Relaxed structures from a DFT study of the bcc W(110) / MnP-type PtSi(010) junction

They can include metastable forms and reference structures, such as a clean host or a free molecule. Learned potentials proposed many of the starting structures, and made any amorphous part.

The stack (Pt43Si43W70), relaxed in r2SCAN under constraints:
156
Lattice="5.5526 0 0 -0.4574 17.9829 0 0 0 36" pbc="T T F"
W 0.959 1.284 6.5
W 3.735 1.284 6.5
W 0.1 3.853 6.5
W 2.877 3.853 6.5
W 2.018 6.422 6.5
W 4.794 6.422 6.5
W 1.159 8.991 6.5
W 3.936 8.991 6.5
W 0.301 11.56 6.5
W 3.077 11.56 6.5
W 2.219 14.129 6.5
W 4.995 14.129 6.5
W 1.36 16.698 6.5
W 4.136 16.698 6.5
W 0 0 8.738
W 2.776 0 8.738
W 1.918 2.569 8.738
W 4.694 2.569 8.738
W 1.059 5.138 8.738
W 3.835 5.138 8.738
W 0.201 7.707 8.738
W 2.977 7.707 8.738
W 2.118 10.276 8.738
W 4.895 10.276 8.738
W 1.26 12.845 8.738
W 4.036 12.845 8.738
W 0.401 15.414 8.738
W 3.177 15.414 8.738
W 0.959 1.284 10.979
W 3.733 1.286 10.977
W 0.091 3.852 10.978
W 2.864 3.854 10.972
W 2.002 6.426 10.979
W 4.783 6.427 10.98
W 1.157 8.994 10.983
W 3.929 8.992 10.987
W 0.313 11.558 10.988
W 3.087 11.559 10.982
W 2.232 14.127 10.979
W 5.011 14.129 10.972
W 1.373 16.702 10.977
W 4.145 16.698 10.977
W 0.014 0.017 13.21
W 1.896 2.548 13.217
W 4.669 2.555 13.201
W 1.019 5.123 13.206
W 3.81 5.136 13.191
W 0.168 7.707 13.223
W 2.951 7.706 13.221
W 2.127 10.277 13.231
W 4.911 10.278 13.216
W 1.299 12.844 13.209
W 4.064 12.831 13.203
W 0.437 15.428 13.194
W 3.206 15.404 13.198
W 2.336 17.98 13.222
W 0.01 3.805 15.425
W 2.865 3.837 15.392
W 1.921 6.359 15.39
W 4.741 6.443 15.442
W 3.913 8.991 15.442
W 2.265 14.131 15.444
W 5.069 14.125 15.368
W 1.383 16.746 15.401
W 4.204 16.689 15.427
W 0.98 1.301 15.46
W 3.764 1.269 15.491
W 1.122 8.953 15.458
W 0.391 11.557 15.472
W 3.156 11.585 15.457
Si 3.441 5.282 17.429
Si 2.163 10.292 17.449
Si 5.014 10.272 17.402
Si 0.107 15.517 17.379
Si 1.635 3.263 17.5
Pt 2.554 7.799 17.549
Si 4.735 12.871 17.477
Pt 0.32 5.341 17.641
Pt 2.491 15.641 17.645
Si 3.846 17.67 17.67
Pt 5.293 7.96 17.916
Pt 2.328 12.843 17.921
Pt 2.336 0.99 18.036
Pt 5.166 1.931 17.969
Pt 2.318 4.687 19.547
Pt 4.661 16.183 19.501
Si 0.283 12.411 19.557
Si 0.554 0.459 19.667
Si 3.361 2.451 19.672
Si 3.173 8.497 19.697
Si 2.932 14.388 19.709
Si 0.461 6.515 19.75
Pt 2.139 10.8 19.843
Pt 4.943 10.093 19.86
Pt 5.084 4.102 19.983
Pt 1.881 16.837 20.018
Pt 4.773 13.787 21.32
Pt 2.175 7.09 21.432
Si 1.342 3.458 21.47
Si 3.961 5.478 21.499
Si 1.162 9.404 21.489
Si 3.862 11.491 21.479
Si 0.926 15.405 21.539
Si 3.719 17.44 21.48
Pt 2.38 1.198 21.573
Pt 5.147 1.741 21.556
Pt 4.932 7.784 21.619
Pt 2.013 13.136 21.62
Si 0.57 0.447 23.343
Pt 5.015 4.131 23.343
Pt 2.226 4.807 23.296
Si 0.424 6.439 23.338
Si 3.108 8.453 23.302
Pt 4.825 10.16 23.323
Pt 2.038 10.769 23.316
Si 0.226 12.475 23.268
Si 2.974 14.472 23.342
Pt 4.702 16.097 23.279
Pt 1.914 16.791 23.349
Si 3.282 2.49 23.354
Pt 2.351 1.12 25.125
Pt 5.115 1.798 25.125
Si 1.282 3.457 25.125
Si 3.992 5.463 25.125
Pt 2.199 7.115 25.125
Pt 4.963 7.792 25.125
Si 1.13 9.451 25.125
Si 3.839 11.458 25.125
Pt 2.046 13.109 25.125
Pt 4.81 13.786 25.125
Si 0.977 15.445 25.125
Si 3.687 17.452 25.125
Si 0.556 0.462 26.933
Si 3.266 2.468 26.933
Pt 4.986 4.127 26.933
Pt 2.197 4.805 26.933
Si 0.404 6.456 26.933
Si 3.113 8.463 26.933
Pt 4.833 10.122 26.933
Pt 2.045 10.799 26.933
Si 0.251 12.45 26.933
Si 2.961 14.457 26.933
Pt 4.681 16.116 26.933
Pt 1.892 16.793 26.933
Pt 2.351 1.12 28.742
Pt 5.115 1.798 28.742
Si 1.282 3.457 28.742
Si 3.992 5.463 28.742
Pt 2.199 7.115 28.742
Pt 4.963 7.792 28.742
Si 1.13 9.451 28.742
Si 3.839 11.458 28.742
Pt 2.046 13.109 28.742
Pt 4.81 13.786 28.742
Si 0.977 15.445 28.742
Si 3.687 17.452 28.742

The stack (Pt43Si43W70), relaxed in r2SCAN under constraints:
156
Lattice="5.5526 0 0 -0.4574 17.9829 0 0 0 36" pbc="T T F"
W 0.959 1.284 6.5
W 3.735 1.284 6.5
W 0.1 3.853 6.5
W 2.877 3.853 6.5
W 2.018 6.422 6.5
W 4.794 6.422 6.5
W 1.159 8.991 6.5
W 3.936 8.991 6.5
W 0.301 11.56 6.5
W 3.077 11.56 6.5
W 2.219 14.129 6.5
W 4.995 14.129 6.5
W 1.36 16.698 6.5
W 4.136 16.698 6.5
W 0 0 8.738
W 2.776 0 8.738
W 1.918 2.569 8.738
W 4.694 2.569 8.738
W 1.059 5.138 8.738
W 3.835 5.138 8.738
W 0.201 7.707 8.738
W 2.977 7.707 8.738
W 2.118 10.276 8.738
W 4.895 10.276 8.738
W 1.26 12.845 8.738
W 4.036 12.845 8.738
W 0.401 15.414 8.738
W 3.177 15.414 8.738
W 0.95 1.285 10.976
W 3.722 1.281 10.977
W 0.084 3.854 10.972
W 2.863 3.856 10.98
W 2.008 6.424 10.982
W 4.782 6.424 10.988
W 1.167 8.99 10.987
W 3.939 8.989 10.983
W 0.312 11.556 10.98
W 3.093 11.557 10.979
W 2.231 14.129 10.972
W 5.004 14.131 10.978
W 1.362 16.696 10.977
W 4.135 16.699 10.98
W 2.758 0.003 13.222
W 1.889 2.578 13.198
W 4.657 2.555 13.193
W 3.797 5.139 13.207
W 1.031 5.152 13.203
W 0.184 7.705 13.217
W 2.967 7.707 13.231
W 2.145 10.276 13.22
W 4.928 10.276 13.223
W 1.286 12.846 13.19
W 4.078 12.86 13.205
W 0.426 15.428 13.201
W 3.2 15.435 13.217
W 5.081 17.966 13.21
W 3.709 1.236 15.402
W 0.889 1.294 15.428
W 0.026 3.858 15.371
W 2.833 3.852 15.442
W 1.182 8.989 15.446
W 0.355 11.537 15.443
W 3.175 11.623 15.386
W 2.23 14.145 15.39
W 5.087 14.178 15.426
W 1.939 6.396 15.455
W 4.705 6.425 15.471
W 3.972 9.028 15.461
W 1.33 16.714 15.492
W 4.114 16.682 15.461
Si 4.973 2.47 17.379
Si 0.07 7.715 17.403
Si 2.918 7.7 17.448
Si 1.634 12.716 17.425
Si 0.345 5.118 17.481
Pt 2.531 10.199 17.548
Si 3.452 14.726 17.499
Pt 2.587 2.347 17.642
Pt 4.755 12.64 17.636
Si 1.237 0.313 17.671
Pt 2.754 5.143 17.922
Pt -0.207 10.027 17.924
Pt -0.081 16.054 17.971
Pt 2.749 16.996 18.036
Pt 0.42 1.803 19.5
Pt 2.762 13.294 19.546
Si 4.793 5.573 19.56
Si 2.151 3.595 19.709
Si 1.9 9.493 19.691
Si 1.723 15.532 19.668
Si 4.529 17.527 19.668
Pt 2.939 7.189 19.839
Si 4.621 11.473 19.752
Pt 0.135 7.891 19.861
Pt 3.2 1.149 20.015
Pt -0.003 13.882 19.978
Pt 0.309 4.197 21.322
Pt 2.904 10.894 21.428
Si 1.364 0.544 21.479
Si 4.156 2.58 21.537
Si 1.219 6.494 21.478
Si 3.916 8.581 21.487
Si 1.118 12.507 21.497
Si 3.741 14.524 21.467
Pt 3.069 4.852 21.615
Pt 0.146 10.201 21.62
Pt -0.065 16.243 21.555
Pt 2.702 16.787 21.567
Pt 3.168 1.194 23.346
Pt 0.381 1.887 23.278
Si 2.107 3.515 23.338
Si 4.855 5.511 23.267
Pt 3.043 7.215 23.314
Pt 0.255 7.825 23.321
Si 1.973 9.532 23.299
Si 4.656 11.546 23.337
Pt 2.854 13.178 23.293
Pt 0.066 13.854 23.341
Si 4.511 17.537 23.341
Si 1.799 15.495 23.35
Si 1.394 0.533 25.122
Si 4.103 2.54 25.122
Pt 0.27 4.198 25.122
Pt 3.034 4.876 25.122
Si 1.241 6.527 25.122
Si 3.951 8.534 25.122
Pt 0.118 10.193 25.122
Pt 2.882 10.87 25.122
Si 1.089 12.521 25.122
Si 3.798 14.528 25.122
Pt -0.035 16.187 25.122
Pt 2.729 16.864 25.122
Pt 3.188 1.192 26.93
Pt 0.4 1.869 26.93
Si 2.12 3.528 26.93
Si 4.829 5.535 26.93
Pt 3.036 7.186 26.93
Pt 0.247 7.863 26.93
Si 1.967 9.522 26.93
Si 4.677 11.529 26.93
Pt 2.883 13.18 26.93
Pt 0.095 13.858 26.93
Si 1.815 15.517 26.93
Si 4.524 17.523 26.93
Si 1.394 0.533 28.739
Si 4.103 2.54 28.739
Pt 0.27 4.198 28.739
Pt 3.034 4.876 28.739
Si 1.241 6.527 28.739
Si 3.951 8.534 28.739
Pt 0.118 10.193 28.739
Pt 2.882 10.87 28.739
Si 1.089 12.521 28.739
Si 3.798 14.528 28.739
Pt -0.035 16.187 28.739
Pt 2.729 16.864 28.739

The stack (Pt43Si43W70), relaxed in r2SCAN under constraints:
156
Lattice="5.5526 0 0 -0.4574 17.9829 0 0 0 36" pbc="T T F"
W 0.959 1.284 6.5
W 3.735 1.284 6.5
W 0.1 3.853 6.5
W 2.877 3.853 6.5
W 2.018 6.422 6.5
W 4.794 6.422 6.5
W 1.159 8.991 6.5
W 3.936 8.991 6.5
W 0.301 11.56 6.5
W 3.077 11.56 6.5
W 2.219 14.129 6.5
W 4.995 14.129 6.5
W 1.36 16.698 6.5
W 4.136 16.698 6.5
W 0 0 8.738
W 2.776 0 8.738
W 1.918 2.569 8.738
W 4.694 2.569 8.738
W 1.059 5.138 8.738
W 3.835 5.138 8.738
W 0.201 7.707 8.738
W 2.977 7.707 8.738
W 2.118 10.276 8.738
W 4.895 10.276 8.738
W 1.26 12.845 8.738
W 4.036 12.845 8.738
W 0.401 15.414 8.738
W 3.177 15.414 8.738
W 0.95 1.285 10.978
W 3.721 1.281 10.977
W 0.084 3.854 10.972
W 2.863 3.856 10.98
W 2.008 6.424 10.982
W 4.782 6.424 10.989
W 1.167 8.99 10.987
W 3.939 8.989 10.983
W 0.312 11.555 10.979
W 3.093 11.558 10.979
W 2.232 14.129 10.973
W 5.004 14.131 10.979
W 1.362 16.696 10.977
W 4.136 16.699 10.98
W 2.758 0.003 13.223
W 1.889 2.58 13.2
W 4.658 2.555 13.194
W 3.797 5.139 13.21
W 1.031 5.153 13.203
W 0.184 7.705 13.218
W 2.967 7.707 13.232
W 2.145 10.277 13.221
W 4.927 10.276 13.223
W 1.285 12.846 13.19
W 4.076 12.86 13.207
W 0.426 15.428 13.203
W 3.199 15.436 13.218
W 5.081 17.966 13.211
W 3.71 1.237 15.403
W 0.89 1.294 15.428
W 0.027 3.858 15.371
W 2.833 3.853 15.445
W 1.182 8.991 15.445
W 0.355 11.538 15.443
W 3.173 11.623 15.39
W 2.23 14.145 15.391
W 5.086 14.177 15.427
W 1.94 6.397 15.457
W 4.705 6.425 15.473
W 3.973 9.029 15.46
W 1.331 16.715 15.492
W 4.115 16.682 15.461
Si 4.98 2.468 17.38
Si 0.079 7.712 17.402
Si 2.926 7.696 17.449
Si 1.644 12.709 17.427
Si 0.355 5.115 17.479
Si 3.458 14.721 17.5
Pt 2.595 2.347 17.643
Pt 2.536 10.192 17.55
Pt 4.763 12.639 17.638
Si 1.246 0.313 17.671
Pt 2.762 5.143 17.922
Pt -0.203 10.024 17.917
Pt -0.074 16.053 17.969
Pt 2.756 16.993 18.035
Pt 0.428 1.802 19.501
Pt 2.772 13.293 19.548
Si 4.805 5.573 19.558
Si 2.161 3.594 19.709
Si 1.915 9.488 19.695
Si 4.631 11.47 19.75
Si 1.73 15.53 19.668
Si 4.537 17.526 19.665
Pt 2.951 7.187 19.841
Pt 0.148 7.89 19.859
Pt 3.208 1.146 20.014
Pt 0.006 13.881 19.977
Pt 0.319 4.197 21.319
Pt 2.916 10.893 21.43
Si 1.374 0.543 21.477
Si 4.168 2.578 21.532
Si 1.231 6.493 21.476
Si 3.929 8.581 21.486
Si 1.131 12.506 21.494
Si 3.751 14.524 21.466
Pt 3.08 4.849 21.614
Pt 0.159 10.2 21.615
Pt -0.056 16.243 21.552
Pt 2.712 16.784 21.566
Pt 3.179 1.193 23.342
Pt 0.391 1.886 23.276
Si 2.118 3.513 23.336
Si 4.866 5.51 23.265
Pt 3.054 7.215 23.311
Pt 0.267 7.824 23.319
Si 1.983 9.53 23.298
Si 4.668 11.545 23.333
Pt 2.866 13.177 23.291
Pt 0.077 13.853 23.337
Si 1.81 15.493 23.348
Si 4.522 17.537 23.338
Si 1.405 0.532 25.118
Si 4.115 2.538 25.118
Pt 0.282 4.197 25.118
Pt 3.046 4.875 25.118
Si 1.253 6.526 25.118
Si 3.962 8.533 25.118
Pt 0.129 10.191 25.118
Pt 2.894 10.869 25.118
Si 1.1 12.52 25.118
Si 3.81 14.527 25.118
Pt -0.023 16.186 25.118
Pt 2.741 16.863 25.118
Pt 3.2 1.19 26.927
Pt 0.411 1.868 26.927
Si 2.131 3.527 26.927
Si 4.841 5.533 26.927
Pt 3.047 7.185 26.927
Pt 0.259 7.862 26.927
Si 1.979 9.521 26.927
Si 4.688 11.528 26.927
Pt 2.895 13.179 26.927
Pt 0.106 13.856 26.927
Si 1.826 15.515 26.927
Si 4.536 17.522 26.927
Si 1.405 0.532 28.735
Si 4.115 2.538 28.735
Pt 0.282 4.197 28.735
Pt 3.046 4.875 28.735
Si 1.253 6.526 28.735
Si 3.962 8.533 28.735
Pt 0.129 10.191 28.735
Pt 2.894 10.869 28.735
Si 1.1 12.52 28.735
Si 3.81 14.527 28.735
Pt -0.023 16.186 28.735
Pt 2.741 16.863 28.735

The stack (Pt42Si42W70), relaxed in r2SCAN under constraints:
154
Lattice="5.5526 0 0 -0.4574 17.9829 0 0 0 36" pbc="T T F"
W 0.959 1.284 6.5
W 3.735 1.284 6.5
W 0.1 3.853 6.5
W 2.877 3.853 6.5
W 2.018 6.422 6.5
W 4.794 6.422 6.5
W 1.159 8.991 6.5
W 3.936 8.991 6.5
W 0.301 11.56 6.5
W 3.077 11.56 6.5
W 2.219 14.129 6.5
W 4.995 14.129 6.5
W 1.36 16.698 6.5
W 4.136 16.698 6.5
W 0 0 8.738
W 2.776 0 8.738
W 1.918 2.569 8.738
W 4.694 2.569 8.738
W 1.059 5.138 8.738
W 3.835 5.138 8.738
W 0.201 7.707 8.738
W 2.977 7.707 8.738
W 2.118 10.276 8.738
W 4.895 10.276 8.738
W 1.26 12.845 8.738
W 4.036 12.845 8.738
W 0.401 15.414 8.738
W 3.177 15.414 8.738
W 0.944 1.288 10.977
W 3.724 1.283 10.976
W 0.086 3.857 10.981
W 2.867 3.856 10.983
W 2.023 6.427 10.98
W 4.805 6.421 10.982
W 1.176 8.993 10.976
W 3.953 8.991 10.98
W 0.314 11.559 10.978
W 3.09 11.567 10.97
W 2.215 14.132 10.981
W 4.995 14.129 10.983
W 1.347 16.7 10.975
W 4.125 16.697 10.973
W 1.878 2.565 13.198
W 4.652 2.559 13.204
W 1.05 5.134 13.219
W 3.813 5.156 13.22
W 0.235 7.716 13.21
W 3.035 7.722 13.215
W 2.172 10.291 13.203
W 4.93 10.294 13.194
W 1.287 12.849 13.217
W 4.053 12.844 13.206
W 0.367 15.415 13.21
W 3.146 15.41 13.217
W 2.285 17.973 13.194
W 5.071 17.962 13.204
W 1.227 8.997 15.344
W 3.681 1.247 15.362
W 0.956 1.295 15.418
W -0.017 3.835 15.365
W 2.03 6.438 15.433
W 4.041 9.055 15.434
W 0.38 11.542 15.441
W 4.989 14.102 15.396
W 2.196 14.155 15.39
W 2.798 3.784 15.503
W 4.866 6.478 15.485
W 3.154 11.624 15.513
W 1.262 16.718 15.461
W 4.078 16.694 15.476
Si 0.955 5.124 17.286
Si 3.618 5.33 17.322
Si 2.334 10.223 17.445
Si 5.32 0.255 17.451
Si 5.13 12.408 17.602
Si 2.564 16.295 17.572
Pt 3.327 7.855 17.697
Pt 0.61 14.806 17.747
Pt 0.872 2.691 17.793
Pt 3.335 13.941 17.84
Pt 3.609 2.078 17.869
Pt 0.534 8.679 17.875
Pt 3.307 11.53 19.349
Si 4.317 9.287 19.388
Si 1.533 13.332 19.421
Si 1.906 1.37 19.462
Si 4.617 3.444 19.473
Si 1.666 7.309 19.474
Pt 0.531 11.083 19.519
Si 4.378 15.38 19.455
Pt 0.529 17.095 19.508
Pt 3.292 17.647 19.481
Pt 0.839 5.009 19.681
Pt 3.583 5.716 19.655
Pt 3.676 2.012 21.236
Si 2.414 10.341 21.232
Pt 3.347 13.991 21.196
Si 2.299 16.329 21.243
Si 5.495 0.362 21.285
Si 2.625 4.299 21.303
Si 5.295 6.415 21.299
Pt 3.451 8.045 21.336
Pt 0.657 8.711 21.267
Si 5.122 12.352 21.279
Pt 0.569 14.672 21.314
Pt 0.884 2.651 21.381
Pt 3.344 11.692 23.041
Si 1.895 1.321 23.117
Si 4.577 3.355 23.081
Pt 0.743 5.044 23.087
Pt 3.505 5.694 23.101
Si 1.691 7.367 23.078
Si 4.416 9.378 23.097
Pt 0.585 11.031 23.093
Si 1.572 13.345 23.087
Si 4.27 15.323 23.053
Pt 0.448 16.997 23.107
Pt 3.221 17.661 23.062
Si 5.447 0.363 24.889
Pt 3.654 2.014 24.889
Pt 0.865 2.692 24.889
Si 2.585 4.351 24.889
Si 5.294 6.357 24.889
Pt 3.501 8.009 24.889
Pt 0.713 8.686 24.889
Si 2.432 10.345 24.889
Si 5.142 12.352 24.889
Pt 3.349 14.003 24.889
Pt 0.56 14.68 24.889
Si 2.28 16.339 24.889
Si 1.859 1.355 26.698
Si 4.568 3.362 26.698
Pt 0.736 5.021 26.698
Pt 3.5 5.698 26.698
Si 1.707 7.35 26.698
Si 4.416 9.356 26.698
Pt 0.583 11.015 26.698
Pt 3.347 11.693 26.698
Si 1.554 13.344 26.698
Si 4.264 15.351 26.698
Pt 0.431 17.01 26.698
Pt 3.195 17.687 26.698
Si 5.447 0.363 28.506
Pt 3.654 2.014 28.506
Pt 0.865 2.692 28.506
Si 2.585 4.351 28.506
Si 5.294 6.357 28.506
Pt 3.501 8.009 28.506
Pt 0.713 8.686 28.506
Si 2.432 10.345 28.506
Si 5.142 12.352 28.506
Pt 3.349 14.003 28.506
Pt 0.56 14.68 28.506
Si 2.28 16.339 28.506

The stack (Pt42Si42W70), relaxed in r2SCAN under constraints:
154
Lattice="5.5526 0 0 -0.4574 17.9829 0 0 0 36" pbc="T T F"
W 0.959 1.284 6.5
W 3.735 1.284 6.5
W 0.1 3.853 6.5
W 2.877 3.853 6.5
W 2.018 6.422 6.5
W 4.794 6.422 6.5
W 1.159 8.991 6.5
W 3.936 8.991 6.5
W 0.301 11.56 6.5
W 3.077 11.56 6.5
W 2.219 14.129 6.5
W 4.995 14.129 6.5
W 1.36 16.698 6.5
W 4.136 16.698 6.5
W 0 0 8.738
W 2.776 0 8.738
W 1.918 2.569 8.738
W 4.694 2.569 8.738
W 1.059 5.138 8.738
W 3.835 5.138 8.738
W 0.201 7.707 8.738
W 2.977 7.707 8.738
W 2.118 10.276 8.738
W 4.895 10.276 8.738
W 1.26 12.845 8.738
W 4.036 12.845 8.738
W 0.401 15.414 8.738
W 3.177 15.414 8.738
W 0.965 1.285 10.983
W 3.742 1.283 10.979
W 0.096 3.858 10.978
W 2.875 3.854 10.984
W 2.019 6.427 10.979
W 4.796 6.424 10.978
W 1.163 8.992 10.981
W 3.939 8.992 10.982
W 0.301 11.556 10.978
W 3.077 11.562 10.971
W 2.211 14.13 10.975
W 4.991 14.128 10.978
W 1.361 16.698 10.973
W 4.132 16.698 10.978
W 1.923 2.565 13.211
W 4.698 2.562 13.183
W 1.05 5.147 13.197
W 3.818 5.164 13.22
W 0.207 7.721 13.215
W 3.009 7.727 13.219
W 2.133 10.285 13.215
W 4.901 10.291 13.207
W 1.258 12.834 13.21
W 4.024 12.836 13.193
W 0.368 15.4 13.198
W 3.153 15.398 13.21
W -0.436 17.957 13.217
W 2.324 17.973 13.207
W 3.828 1.321 15.344
W 0.04 3.816 15.332
W 1.968 6.421 15.416
W 1.178 8.981 15.375
W 3.982 9.052 15.446
W 2.147 14.139 15.399
W 4.97 14.086 15.378
W 1.383 16.685 15.426
W 1.035 1.31 15.51
W 2.838 3.831 15.474
W 4.803 6.469 15.493
W 0.295 11.529 15.477
W 3.082 11.607 15.496
W 4.136 16.673 15.458
Si 0.764 5.189 17.287
Si 2.655 17.786 17.288
Si 3.436 5.485 17.353
Si -0.135 17.63 17.384
Si 2.133 10.357 17.464
Si 4.806 12.517 17.549
Pt 3.034 7.979 17.684
Pt 0.218 15.077 17.687
Pt 3.091 2.228 17.787
Pt 3.01 14.016 17.837
Pt 0.369 2.826 17.885
Pt 0.246 8.904 17.872
Si 1.17 13.569 19.347
Si 4.143 3.539 19.444
Si 1.291 7.444 19.435
Si 3.991 9.438 19.392
Pt 2.958 11.66 19.425
Si 3.879 15.581 19.401
Si 1.447 1.486 19.508
Pt 0.191 11.31 19.49
Pt 0.427 5.156 19.674
Pt 3.19 5.851 19.673
Pt 0.1 17.171 19.707
Pt 2.859 17.846 19.661
Pt 0.271 8.867 21.211
Pt 2.943 14.119 21.187
Si 5.042 0.552 21.346
Pt 3.216 2.209 21.325
Si 2.185 4.468 21.324
Si 4.9 6.568 21.292
Pt 3.062 8.195 21.345
Si 2.034 10.486 21.258
Si 4.746 12.506 21.274
Pt 0.153 14.791 21.334
Si 1.909 16.412 21.286
Pt 0.426 2.815 21.377
Si 1.458 1.481 23.129
Si 4.166 3.538 23.119
Pt 0.335 5.208 23.091
Pt 3.095 5.857 23.114
Si 1.285 7.539 23.07
Si 4.022 9.521 23.106
Pt 0.184 11.17 23.086
Pt 2.948 11.838 23.07
Si 1.172 13.486 23.095
Si 3.863 15.454 23.06
Pt 0.027 17.15 23.123
Pt 2.796 17.809 23.085
Si 5.039 0.514 24.902
Pt 3.245 2.165 24.902
Pt 0.457 2.843 24.902
Si 2.177 4.501 24.902
Si 4.886 6.508 24.902
Pt 3.093 8.159 24.902
Pt 0.304 8.837 24.902
Si 2.024 10.496 24.902
Si 4.734 12.502 24.902
Pt 2.94 14.154 24.902
Pt 0.152 14.831 24.902
Si 1.872 16.49 24.902
Si 1.451 1.506 26.711
Si 4.16 3.513 26.711
Pt 0.327 5.172 26.711
Pt 3.091 5.849 26.711
Si 1.298 7.501 26.711
Si 4.008 9.507 26.711
Pt 0.175 11.166 26.711
Pt 2.939 11.844 26.711
Si 1.146 13.495 26.711
Si 3.855 15.502 26.711
Pt 0.022 17.161 26.711
Pt 2.787 17.838 26.711
Si 5.039 0.514 28.519
Pt 3.245 2.165 28.519
Pt 0.457 2.843 28.519
Si 2.177 4.501 28.519
Si 4.886 6.508 28.519
Pt 3.093 8.159 28.519
Pt 0.304 8.837 28.519
Si 2.024 10.496 28.519
Si 4.734 12.502 28.519
Pt 2.94 14.154 28.519
Pt 0.152 14.831 28.519
Si 1.872 16.49 28.519

The stack (Pt42Si42W70), relaxed in r2SCAN under constraints:
154
Lattice="5.5526 0 0 -0.4574 17.9829 0 0 0 36" pbc="T T F"
W 0.959 1.284 6.5
W 3.735 1.284 6.5
W 0.1 3.853 6.5
W 2.877 3.853 6.5
W 2.018 6.422 6.5
W 4.794 6.422 6.5
W 1.159 8.991 6.5
W 3.936 8.991 6.5
W 0.301 11.56 6.5
W 3.077 11.56 6.5
W 2.219 14.129 6.5
W 4.995 14.129 6.5
W 1.36 16.698 6.5
W 4.136 16.698 6.5
W 0 0 8.738
W 2.776 0 8.738
W 1.918 2.569 8.738
W 4.694 2.569 8.738
W 1.059 5.138 8.738
W 3.835 5.138 8.738
W 0.201 7.707 8.738
W 2.977 7.707 8.738
W 2.118 10.276 8.738
W 4.895 10.276 8.738
W 1.26 12.845 8.738
W 4.036 12.845 8.738
W 0.401 15.414 8.738
W 3.177 15.414 8.738
W 0.968 1.283 10.978
W 3.739 1.285 10.972
W 0.098 3.852 10.976
W 2.873 3.858 10.971
W 2.005 6.427 10.981
W 4.787 6.422 10.982
W 1.152 8.996 10.982
W 3.93 8.992 10.974
W 0.303 11.564 10.983
W 3.08 11.561 10.987
W 2.226 14.126 10.986
W 5.002 14.129 10.984
W 1.368 16.696 10.976
W 4.139 16.697 10.979
W 0.011 0.011 13.185
W 1.94 2.576 13.197
W 4.689 2.572 13.191
W 1.055 5.136 13.215
W 3.817 5.131 13.21
W 0.15 7.708 13.212
W 2.933 7.696 13.207
W 2.12 10.273 13.208
W 4.901 10.27 13.207
W 1.278 12.848 13.229
W 4.066 12.845 13.234
W 0.404 15.421 13.218
W 3.186 15.414 13.206
W 2.341 17.981 13.234
W 0.96 1.259 15.346
W 3.775 1.345 15.431
W 0.132 3.81 15.405
W 1.936 6.431 15.392
W 4.732 6.361 15.403
W 0.389 11.572 15.438
W 3.159 11.565 15.413
W 2.231 14.138 15.414
W 1.34 16.665 15.416
W 4.155 16.742 15.444
W 2.888 3.877 15.523
W 1.068 9.004 15.463
W 3.864 8.973 15.452
W 4.991 14.188 15.471
Si 1.782 2.485 17.431
Si 4.883 10.102 17.402
Si 2.33 8.405 17.53
Pt 2.776 0.039 17.6
Si 4.756 4.517 17.572
Si 1.081 14.418 17.638
Pt 5.536 0.523 17.744
Pt 2.968 6.011 17.833
Pt 0.287 6.951 17.781
Pt 2.207 12.298 17.768
Si 4.061 16.199 17.788
Pt 4.989 12.52 17.874
Si 3.849 1.368 19.382
Pt 0.07 3.086 19.433
Pt 2.846 3.637 19.418
Si 1.088 5.402 19.418
Si 3.856 7.438 19.51
Si 0.826 11.386 19.541
Si 3.338 13.344 19.525
Pt 2.316 15.717 19.453
Si 0.61 17.373 19.499
Pt -0.031 9.12 19.617
Pt 2.703 9.724 19.552
Pt 5.104 14.958 19.556
Si 1.868 2.377 21.228
Si 4.603 4.359 21.249
Pt 2.836 6.033 21.245
Pt 2.902 0.062 21.272
Pt 0.118 0.729 21.327
Pt 0.051 6.682 21.315
Si 1.766 8.354 21.272
Si 4.412 10.4 21.327
Si 1.505 14.359 21.308
Si 4.212 16.389 21.309
Pt 2.582 12.029 21.391
Pt -0.211 12.697 21.38
Si 3.834 1.393 23.089
Pt 0.013 3.054 23.098
Pt 2.781 3.71 23.062
Si 1.009 5.364 23.111
Si 3.707 7.355 23.098
Pt -0.136 9.033 23.118
Pt 2.63 9.691 23.105
Si 0.812 11.343 23.134
Si 3.524 13.404 23.138
Pt -0.299 15.055 23.119
Pt 2.461 15.723 23.088
Si 0.667 17.376 23.106
Pt 2.919 0.038 24.909
Pt 0.13 0.716 24.909
Si 1.85 2.374 24.909
Si 4.56 4.381 24.909
Pt 2.766 6.032 24.909
Pt -0.022 6.71 24.909
Si 1.698 8.369 24.909
Si 4.407 10.375 24.909
Pt 2.614 12.027 24.909
Pt -0.174 12.704 24.909
Si 1.545 14.363 24.909
Si 4.255 16.37 24.909
Si 3.834 1.386 26.718
Pt 0.001 3.045 26.718
Pt 2.765 3.722 26.718
Si 0.972 5.374 26.718
Si 3.681 7.38 26.718
Pt -0.152 9.039 26.718
Pt 2.613 9.717 26.718
Si 0.819 11.368 26.718
Si 3.529 13.375 26.718
Pt -0.304 15.034 26.718
Pt 2.46 15.711 26.718
Si 0.667 17.362 26.718
Pt 2.919 0.038 28.526
Pt 0.13 0.716 28.526
Si 1.85 2.374 28.526
Si 4.56 4.381 28.526
Pt 2.766 6.032 28.526
Pt -0.022 6.71 28.526
Si 1.698 8.369 28.526
Si 4.407 10.375 28.526
Pt 2.614 12.027 28.526
Pt -0.174 12.704 28.526
Si 1.545 14.363 28.526
Si 4.255 16.37 28.526
